Relaxed crystal structures

Mg2CdZn2Se5 (I-4m2), relaxed in r2SCAN:
{"group": "I-4m2", "cell": {"a": 4.14, "c": 29.479}, "sites": [["Mg", "4e", 0, 0, 0.3937], ["Cd", "2a", 0, 0, 0], ["Zn", "4e", 0, 0, 0.2038], ["Se", "2c", 0, 0.5, 0.25], ["Se", "4f", 0, 0.5, 0.0554], ["Se", "4f", 0, 0.5, 0.6575]]}

Ca2CdZn2S5 (I-4m2), relaxed in r2SCAN:
{"group": "I-4m2", "cell": {"a": 4.08, "c": 29.826}, "sites": [["Ca", "4e", 0, 0, 0.391], ["Cd", "2a", 0, 0, 0], ["Zn", "4e", 0, 0, 0.209], ["S", "2c", 0, 0.5, 0.25], ["S", "4f", 0, 0.5, 0.0509], ["S", "4f", 0, 0.5, 0.6673]]}

Mg2HgZn2S5 (I-4m2), relaxed in r2SCAN:
{"group": "I-4m2", "cell": {"a": 3.953, "c": 28.112}, "sites": [["Mg", "4e", 0, 0, 0.3926], ["Hg", "2a", 0, 0, 0], ["Zn", "4e", 0, 0, 0.2042], ["S", "2c", 0, 0.5, 0.25], ["S", "4f", 0, 0.5, 0.0572], ["S", "4f", 0, 0.5, 0.6582]]}

HgCd2Zn2Se5 (I-4m2), relaxed in r2SCAN:
{"group": "I-4m2", "cell": {"a": 4.184, "c": 30.113}, "sites": [["Cd", "4e", 0, 0, 0.3923], ["Hg", "2a", 0, 0, 0], ["Zn", "4e", 0, 0, 0.2055], ["Se", "2c", 0, 0.5, 0.25], ["Se", "4f", 0, 0.5, 0.0545], ["Se", "4f", 0, 0.5, 0.6612]]}
